Relaxed structures: amorphous Sc50Ta33Hf17 oxide

A learned potential made each cell by melting and quenching, and DFT then relaxed it at 0 K.

A cell of the glass, with its volume free (Hf6O65Sc17Ta11), relaxed in r2SCAN+rVV10:
99
Lattice="10.6679 0 0 0 10.6679 0 0 0 10.6679" pbc="T T T"
Sc 2.214 10.08 -0.001
Sc 10.1 5.64 0.313
Ta 9.801 9.374 0.343
O 6.216 2.554 0.42
Sc 2.198 2.856 0.445
Sc 5.005 0.829 0.51
Ta 8.086 2.145 0.725
O 8.919 0.502 0.89
O 5.537 7.447 0.857
O 9.248 3.626 1.088
O 1.287 4.879 1.207
O 4.359 5.077 1.182
O 0.885 1.821 1.384
O 0.714 9.742 1.391
O 6.956 5.054 1.747
O 3.908 2.383 1.787
O 8.942 8.748 1.92
O 9.412 6.089 2.1
Sc 5.449 3.696 2.21
O 2.738 6.731 2.188
O 2.827 10.657 2.195
Ta 4.676 6.694 2.371
O 5.408 0.236 2.477
O 7.433 2.587 2.645
Ta 0.788 0.601 2.823
Hf 8.575 4.409 2.901
Ta 1.463 5.345 3.192
Ta 3.814 1.156 3.335
O 4.324 8.352 3.294
Ta 9.107 7.613 3.452
O 2.744 4.083 3.645
O 0.462 7.088 3.599
O 7.102 7.911 3.649
O 5.258 5.472 3.7
Sc 2.253 8.228 3.748
O 10.145 1.374 3.876
O 10.654 4.324 3.938
Hf 5.955 9.498 4.002
O 0.948 9.721 3.984
O 2.047 1.55 4.1
O 5.193 2.625 4.155
O 8.42 5.99 4.451
O 7.211 0.314 4.655
O 2.569 6.329 4.702
O 4.284 0.012 4.848
Ta 6.994 2.146 4.787
O 8.373 3.487 4.758
O 9.416 8.661 4.925
Sc 3.891 4.9 5.146
Sc 0.518 2.252 5.454
O 5.566 8.474 5.735
Sc 9.603 4.895 5.761
Sc 6.903 6.912 5.85
O 2.299 8.682 5.791
Sc 0.297 9.462 5.913
O 5.592 5.444 6.464
O 6.888 2.468 6.583
O 0.639 5.45 6.585
Hf 3.972 9.625 6.614
O 0.167 0.674 6.654
O 1.973 2.909 6.749
O 3.101 5.132 7.044
Sc 2.001 6.99 7.01
O 9.977 3.248 7.086
O 8.515 5.867 7.169
O 7.897 8.34 7.163
O 0.177 8.051 7.395
O 5.61 10.582 7.5
O 8.31 0.498 7.813
O 2.764 10.627 7.782
O 3.742 8.029 7.905
O 4.687 2.617 8.081
Ta 1.266 4.308 8.059
Hf 4.731 4.632 8.151
Sc 2.871 1.791 8.282
Ta 7.12 9.761 8.29
Hf 10.12 1.29 8.432
Hf 9.274 7.428 8.427
Sc 6.527 1.96 8.502
Sc 8.526 4.345 8.538
O 1.692 6.129 8.87
O 6.558 4.276 9.049
O 0.985 2.485 9.111
O 6.292 8.173 9.148
O 10.372 4.731 9.202
O 2.872 4.016 9.432
O 8.544 2.435 9.468
O 8.623 9.109 9.489
O 4.594 6.088 9.561
Ta 4.475 8.1 9.667
O 0.243 10.514 9.656
O 6.604 0.395 9.856
O 8.344 6.036 9.856
O 3.102 1.263 10.286
O 10.382 7.616 10.385
O 4.312 9.819 10.391
O 2.71 7.955 10.53
Sc 6.49 5.794 10.6
Sc 2.687 5.91 10.619

A cell of the glass, with its volume free (Hf6O65Sc17Ta11), relaxed in r2SCAN+rVV10:
99
Lattice="10.6308 0 0 0 10.6308 0 0 0 10.6308" pbc="T T T"
Sc 1.553 1.338 0.071
Sc 2.104 6.466 0.073
Sc 9.22 0.309 0.443
O 3.818 5.313 0.38
O 3.001 10.48 0.767
O 6.327 4.186 0.941
O 0.503 10.359 0.913
O 6.373 6.626 1.122
O 9.178 6.61 1.132
O 2.997 2.332 1.181
O 1.371 4.931 1.326
O 0.762 7.621 1.269
O 3.322 7.912 1.271
O 5.603 9.961 1.381
O 9.173 3.931 1.485
Ta 1.841 9.149 1.724
O 5.495 2.11 1.841
O 0.458 2.311 1.819
O 8.675 9.169 1.954
O 8.209 1.045 2.13
Hf 7.938 5.444 2.072
Ta 1.932 3.471 2.294
Sc 4.017 0.759 2.375
Sc 4.829 7.192 2.523
Sc 9.824 7.871 2.778
Hf 7.1 10.04 2.777
Hf 9.3 2.474 3.079
Ta 5.658 3.704 3.086
O 3.696 4.004 3.149
O 7.49 3.55 3.226
O 0.901 9.054 3.333
O 3.221 9.735 3.292
O 5.904 5.601 3.395
O 8.489 6.594 3.715
O 5.996 8.332 3.657
O 5.461 0.373 3.882
O 2.787 1.539 3.884
O 10.57 0.969 4.167
O 1.426 3.716 4.16
O 3.538 7.324 4.219
O 9.624 4.062 4.345
Sc 1.642 10.557 4.604
O 7.689 10.082 4.721
O 5.392 2.938 4.82
O 8.399 1.749 4.916
Hf 4.613 9.44 4.92
Sc 6.962 6.806 5.041
O 9.896 8.934 5.002
Hf 3.199 3.067 5.144
O 1.227 5.91 5.393
Ta 9.378 0.115 5.476
Sc 6.565 1.273 5.514
Ta 0.101 4.145 5.772
Ta 2.937 6.55 5.818
O 3.945 4.907 5.874
O 5.131 7.694 6.133
O 3.047 10.282 6.059
O 6.871 5.145 6.2
Sc 10.381 7.436 6.201
O 5.532 10.462 6.44
O 1.704 3.223 6.538
O 1.797 8.11 6.478
O 0.523 0.127 6.636
O 8.118 7.615 6.597
O 9.879 5.536 6.791
O 4.103 2.415 6.925
O 9.893 2.788 6.928
O 6.805 2.493 7.248
Hf 5.504 3.977 7.154
O 8.455 0.05 7.265
Sc 4.149 0.562 7.67
Sc 8.169 5.613 7.836
O 3.343 6.545 7.779
O 10.314 8.59 7.859
Ta 1.541 9.396 7.929
Sc 0.873 2.022 7.957
Ta 4.879 7.65 8.059
Ta 8.181 8.894 8.158
O 3.703 9.182 8.349
Sc 8.508 2.218 8.389
O 5.939 5.873 8.41
O 6.337 8.962 8.526
O 2.114 0.527 8.681
O 8.7 4.111 9.094
O 8.408 7.119 9.078
O 5.36 3.687 9.31
O 10.061 1.364 9.512
O 1.245 3.078 9.631
O 1.52 8.493 9.592
O 4.848 0.897 9.69
O 0.456 5.974 9.701
O 8.854 9.45 9.849
O 4.805 7.449 9.986
O 7.47 1.631 10.162
Sc 10.042 7.627 10.196
Sc 10.369 4.237 10.439
Ta 5.495 5.57 10.382
Sc 4.502 9.468 10.501
Ta 5.819 2.278 10.554

A cell of the glass, with its volume free (Hf6O65Sc17Ta11), relaxed in r2SCAN+rVV10:
99
Lattice="10.6428 0 0 0 10.6428 0 0 0 10.6428" pbc="T T T"
Sc 8.748 3.369 0.092
Ta 1.813 7.511 0.229
O 3.593 8.031 0.359
Sc 7.82 8.831 0.511
O 0.051 4.085 0.587
Sc 6.182 5.439 0.67
O 0.173 1.1 1.283
O 3.452 3.392 1.305
O 8.146 5.067 1.268
O 1.2 9.121 1.272
O 6.019 9.304 1.39
Sc 1.525 2.852 1.663
Sc 9.997 5.799 1.713
O 1.467 6.417 1.698
O 9 7.667 1.751
O 3.679 10.092 1.769
O 8.389 2.558 1.922
O 4.935 6.501 1.911
O 8.487 10.191 2.096
O 5.843 3.987 2.288
Ta 4.628 8.253 2.288
O 5.565 1.231 2.676
Ta 9.435 1.228 2.713
Ta 4.479 2.737 2.711
O 2.683 1.64 3.11
Hf 2.182 10.292 3.051
Sc 7.654 4.207 3.215
O 1.693 4.346 3.196
Ta 9.648 8.764 3.16
O 2.902 8.243 3.318
O 0.063 2.418 3.432
O 9.579 4.847 3.495
O 0.118 10.313 3.526
Sc 6.66 10.443 3.546
Sc 2.144 6.252 3.678
O 0.17 7.459 3.801
O 5.498 8.638 3.973
O 6.527 5.846 4.091
O 8.224 1.128 4.184
O 8.286 8.838 4.405
O 4.236 3.309 4.604
Ta 0.352 3.979 4.603
O 3.996 6.266 4.728
O 2.994 10.394 4.874
O 6.829 3.545 5.017
Sc 7.142 7.37 5.227
Ta 5.312 4.904 5.295
O 1.115 5.579 5.331
Sc 3.641 8.356 5.321
O 6.114 0.281 5.441
Sc 3.065 1.66 5.554
O 1.39 2.765 5.701
O 8.782 6.408 5.861
Sc 7.469 1.756 5.965
O 9.629 3.697 6.042
Sc 0.049 7.17 5.963
O 1.758 8.178 5.972
O 6.391 5.749 6.732
O 6.217 8.341 6.713
O 9.253 1.125 6.827
O 3.951 4.879 6.848
O 3.695 9.197 7.124
O 4.358 1.413 7.234
Hf 8.365 4.866 7.167
Hf 5.422 10.172 7.23
Sc 0.127 2.34 7.347
O 1.917 1.031 7.356
O 10.149 8.984 7.399
O 7.043 3.22 7.549
Sc 1.782 9.526 7.501
O 0.036 6.34 7.845
O 6.961 0.685 7.888
Hf 8.857 0.084 8.517
O 1.983 3.509 8.528
Ta 3.611 4.871 8.629
O 8.279 6.38 8.554
Hf 6.406 7.324 8.584
O 9.579 3.827 8.67
Ta 3.069 1.704 8.867
Ta 9.768 7.779 8.874
O 7.984 8.784 8.869
O 10.595 0.991 8.99
Ta 6.366 2.284 9.076
O 4.44 3.25 9.125
O 5.504 9.098 9.072
O 5.078 5.864 9.302
O 1.134 8.539 9.278
Sc 0.496 4.914 9.355
O 2.754 10.395 9.358
O 2.311 5.979 9.574
O 4.936 1.075 9.751
O 8.005 1.532 9.891
O 6.785 3.754 10.175
O 9.68 9.538 10.194
O 10.463 6.682 10.394
Hf 0.888 10.594 10.445
O 2.116 1.75 10.532
Sc 4.468 9.941 10.53
O 6.882 7.182 10.601

A cell of the glass, with its volume free (Hf5O67Sc18Ta12), relaxed in r2SCAN+rVV10:
102
Lattice="10.8286 0 0 0 10.8286 0 0 0 10.8286" pbc="T T T"
Ta 10.297 5.482 0.176
O 5.116 9.5 0.282
Ta 3.82 -0.001 0.478
O 8.415 5.649 0.478
O 1.257 6.658 0.505
O 0.928 4.029 0.61
O 4.172 4.304 0.89
O 4.743 1.56 0.978
Sc 8.783 1.991 1.027
O 6.904 3.062 1.086
O 4.253 7.065 1.213
Sc 6.048 8.046 1.525
O 0.944 8.865 1.845
O 8.308 9.208 1.824
O 10.087 0.641 1.915
O 10.451 5.687 2.132
O 3.048 10.44 2.076
O 6.38 6.1 2.347
O 7.682 0.933 2.429
O 9.477 3.348 2.488
Sc 8.28 5.303 2.454
Ta 0.736 3.855 2.576
Hf 4.343 5.38 2.571
Sc 1.386 7.029 2.574
Sc 1.021 10.766 2.607
Sc 5.976 1.962 2.671
O 1.62 2.216 2.757
O 2.264 5.099 2.867
Ta 8.889 10.446 3.202
O 4.795 3.492 3.319
O 5.669 8.498 3.437
O 8.558 6.931 3.724
O 4.832 0.674 3.773
O 2.85 7.767 3.945
Sc 3.914 9.6 3.896
O 10.562 9.863 3.963
Sc 3.042 1.832 4.288
O 0.461 7.066 4.316
O 2.145 0.007 4.367
O 0.137 4.286 4.376
Hf 6.633 6.965 4.352
O 6.964 2.255 4.541
O 9.731 1.242 4.631
Sc 8.957 3.005 4.633
O 7.741 4.792 4.556
O 5.048 5.723 4.563
O 7.771 9.982 4.786
Sc 5.792 3.86 5.129
Sc 9.78 5.981 5.12
Sc 6.151 0.405 5.344
O 1.424 2.096 5.596
Ta 1.838 7.474 5.601
Hf 0.436 0.265 5.681
O 4.126 2.679 5.728
O 4.685 9.808 5.686
O 6.817 7.733 6.187
O 1.419 9.121 6.195
Sc 1.048 3.859 6.352
O 9.737 4.051 6.432
O 9.534 7.562 6.358
O 3.597 7.017 6.548
O 0.868 6.117 6.631
Ta 8.374 9.046 6.673
O 9.529 10.456 6.718
O 6.069 1.665 6.932
O 5.461 4.365 7.188
Sc 5.208 8.658 7.151
O 2.858 4.245 7.363
O 6.779 10.069 7.439
Ta 4.383 2.41 7.641
O 0.916 0.339 7.681
O 3.451 0.837 7.699
Ta 4.177 5.658 7.736
O 8.568 2.321 8.125
Sc 10.382 7.136 8.196
O 0.63 3.189 8.277
Ta 9.655 3.814 8.422
O 8.796 5.594 8.404
O 3.794 9.154 8.436
Hf 7.255 0.945 8.497
O 8.646 8.55 8.541
O 5.42 6.996 8.568
Ta 2.213 10.288 8.604
O 1.041 8.521 8.773
O 0.301 5.427 9.214
O 5.716 1.858 9.32
O 3.757 3.185 9.394
O 3.185 5.953 9.356
Sc 7.285 6.276 9.526
Sc 2.003 4.21 9.568
O 6.168 4.693 9.783
O 2.486 0.677 10.088
Sc 4.028 7.706 10.117
O 7.97 0.334 10.283
O 9.507 3.585 10.368
O 9.928 7.422 10.381
O 7.055 7.89 10.636
O 2.616 9.143 10.589
Hf 8.577 9.259 10.585
O 10.462 9.944 10.596
Ta 5.38 3.313 10.71
Ta 0.799 8.478 10.784

A cell of the glass, with its volume free (Hf6O65Sc17Ta11), relaxed in r2SCAN+rVV10:
99
Lattice="10.8367 0 0 0 10.8367 0 0 0 10.8367" pbc="T T T"
O 8.168 3.99 0.256
O 7.885 9.413 0.256
O 2.661 2.227 0.438
O 5.069 4.038 0.469
O 1.73 6.294 0.45
Ta 8.62 7.751 0.468
Hf 4.226 8.798 0.714
Sc 1.96 0.306 0.793
Sc 6.848 5.059 0.896
O 0.564 3.737 1.146
O 4.567 6.778 1.138
O 2.138 8.886 1.332
O 3.902 10.713 1.268
O 10.306 8.341 1.36
Sc 6.938 0.158 1.486
O 8.493 1.31 1.46
Ta 4.107 2.772 1.785
O 3.027 4.506 1.809
O 7.796 6.945 2.035
O 5.717 1.737 2.096
O 0.518 0.365 2.155
Sc 1.166 5.289 2.188
O 5.603 9.405 2.311
O 10.068 5.735 2.393
Sc 0.786 9.166 2.84
O 7.331 4.421 2.954
Sc 9.44 0.878 3.132
O 3.232 1.61 3.093
Sc 4.296 5.759 3.079
O 7.988 10.138 3.29
O 4.767 3.791 3.374
O 2.563 6.751 3.427
Ta 4.33 10.592 3.432
Sc 6.968 8.306 3.511
O 2.454 10.08 3.529
Ta 8.7 5.565 3.562
Sc 1.565 0.985 4.003
Sc 6.451 2.712 4.043
O 5.627 6.834 3.974
O 0.109 2.363 4.266
O 1.038 4.996 4.303
O 5.573 0.793 4.545
O 8.157 1.638 4.475
O 0.416 7.908 4.467
O 10.797 10.449 4.452
O 8.397 7.124 4.6
O 4.416 9.231 4.65
O 9.339 4.584 5.06
Ta 1.782 6.607 5.168
Sc 7.374 10.801 5.33
O 6.739 8.835 5.49
Ta 0.281 3.647 5.603
O 2.548 0.757 5.742
Sc 4.977 7.652 5.729
O 3.499 6.029 5.891
O 6.594 3.258 6.038
Ta 0.029 9.258 5.953
O 9.021 9.744 6.215
O 2.01 8.293 6.295
O 1.998 3.231 6.415
Hf 8.124 7.719 6.587
O 1.024 5.516 6.772
O 10.176 7.689 6.849
O 10.039 2.982 6.962
Sc 8.295 3.974 6.96
O 6.334 6.702 6.995
Ta 2.731 1.526 7.393
O 0.858 10.184 7.422
O 6.518 0.266 7.458
Sc 3.103 4.709 7.531
O 8.721 5.843 7.537
Sc 6.053 2.238 7.629
O 4.311 8.288 7.632
O 4.119 2.8 7.718
Ta 2.616 8.968 8.096
Hf 10.55 6.198 8.278
O 3.33 10.771 8.297
O 7.513 8.543 8.378
O 7.571 2.959 8.539
O 1.359 1.86 8.643
O 1.25 7.577 8.661
Hf 5.84 7.285 8.848
Sc 10.731 0.417 8.932
O 8.786 0.156 9.047
O 4.447 5.811 8.979
Ta 7.057 10.309 9.12
O 10.668 4.511 9.334
O 2.422 4.3 9.41
O 9.903 7.292 9.935
O 3.073 8.407 9.919
O 5.564 9.074 9.991
O 0.967 10.104 10.12
Ta 0.881 3.262 10.25
O 10.391 1.875 10.302
O 6.578 0.86 10.35
Sc 8.344 2.222 10.402
O 7.165 6.677 10.364
Hf 0.98 8.072 10.678
Hf 3.534 5.388 10.761

A cell of the glass, with its volume free (Hf6O65Sc17Ta11), relaxed in r2SCAN+rVV10:
99
Lattice="10.7683 0 0 0 10.7683 0 0 0 10.7683" pbc="T T T"
O 0.828 2.39 0.06
O 4.872 4.82 0.136
O 0.303 10.722 0.111
O 7.125 6.917 0.308
O 9.607 5.479 0.366
O 5.2 9.606 0.375
O 8.787 0.796 0.566
O 2.487 9.555 0.621
O 7.336 3.561 0.854
O 10.498 8.387 0.891
Sc 2.109 0.927 1.005
O 2.423 4.832 1.031
Ta 5.636 7.92 1.164
O 3.8 7.004 1.336
O 6.191 1.218 1.359
Hf 7.762 5.407 1.414
Sc 0.786 3.648 1.61
O 7.253 9.147 1.756
Ta 4.118 4.923 1.923
Hf 10.096 10.193 1.881
Hf 8.109 2.08 2.059
O 4.589 3.087 2.072
O 5.952 5.805 2.397
Sc 3.016 8.758 2.36
O 3.673 0.225 2.536
Sc 10.47 7.063 2.496
O 9.747 3.027 2.6
O 1.745 2.241 2.657
O 1.072 10.471 2.808
Ta 5.178 1.379 3.017
O 0.495 5.125 3.031
O 1.595 7.596 3.042
O 5 8.304 2.962
O 8.698 0.373 3.11
O 8.704 6.018 3.06
O 9.472 8.746 3.213
O 6.826 2.401 3.657
O 3.609 5.569 3.693
Ta 7.683 9.425 3.693
O 6.157 10.709 3.863
Hf 2.317 0.696 4.117
Sc 5.487 6.594 4.333
O 3.943 2.028 4.437
Hf 1.694 6.043 4.383
O 7.262 7.718 4.36
Sc 10.571 3.337 4.543
O 10.556 6.883 4.875
Ta 8.639 6.252 5.067
Sc 7.403 1.292 5.308
O 1.497 4.228 5.306
O 3.338 10.179 5.345
O 1.183 1.619 5.464
O 9.398 1.83 5.498
O 9.331 4.574 5.453
O 6.884 5.522 5.479
O 8.119 10.088 5.529
O 4.576 7.75 5.63
Sc 3.164 3.322 5.789
O 4.351 4.898 6.076
O 2.014 6.93 6.198
O 10.734 9.71 6.331
O 5.816 0.38 6.38
Ta 10.521 0.761 6.624
O 8.832 7.462 6.647
Ta 4.68 9.48 6.592
O 6.725 2.638 6.68
Sc 0.168 7.567 6.861
Ta 3.695 6.434 7.115
Sc 6.377 4.606 7.27
O 6.415 8.79 7.306
O 3.663 2.222 7.367
Hf 8.418 9.325 7.486
O 3.678 8.323 7.832
Ta 5.507 1.658 7.871
O 5.463 6.278 7.866
O 9.105 0.466 7.961
O 0.683 1.559 8.093
O 10.718 5.917 8.141
O 4.312 10.697 8.261
O 2.887 5.4 8.405
O 7.802 5.59 8.604
O 10.257 8.615 8.644
Sc 2.579 1.212 8.723
O 5.514 3.42 8.749
Sc 6.638 7.352 9.009
O 1.904 10.088 8.964
O 9.456 3.3 9.092
Ta 9.5 5.114 9.235
O 7.682 9.135 9.411
O 6.368 1.157 9.484
Sc 10.128 1.531 9.745
Sc 3.7 9.232 9.715
O 1.975 7.55 9.881
O 4.879 7.498 10.032
Ta 0.748 8.941 10.025
Sc 3.275 6.033 10.233
O 3.541 1.622 10.441
Sc 5.403 2.785 10.728
Sc 7.031 10.491 10.766
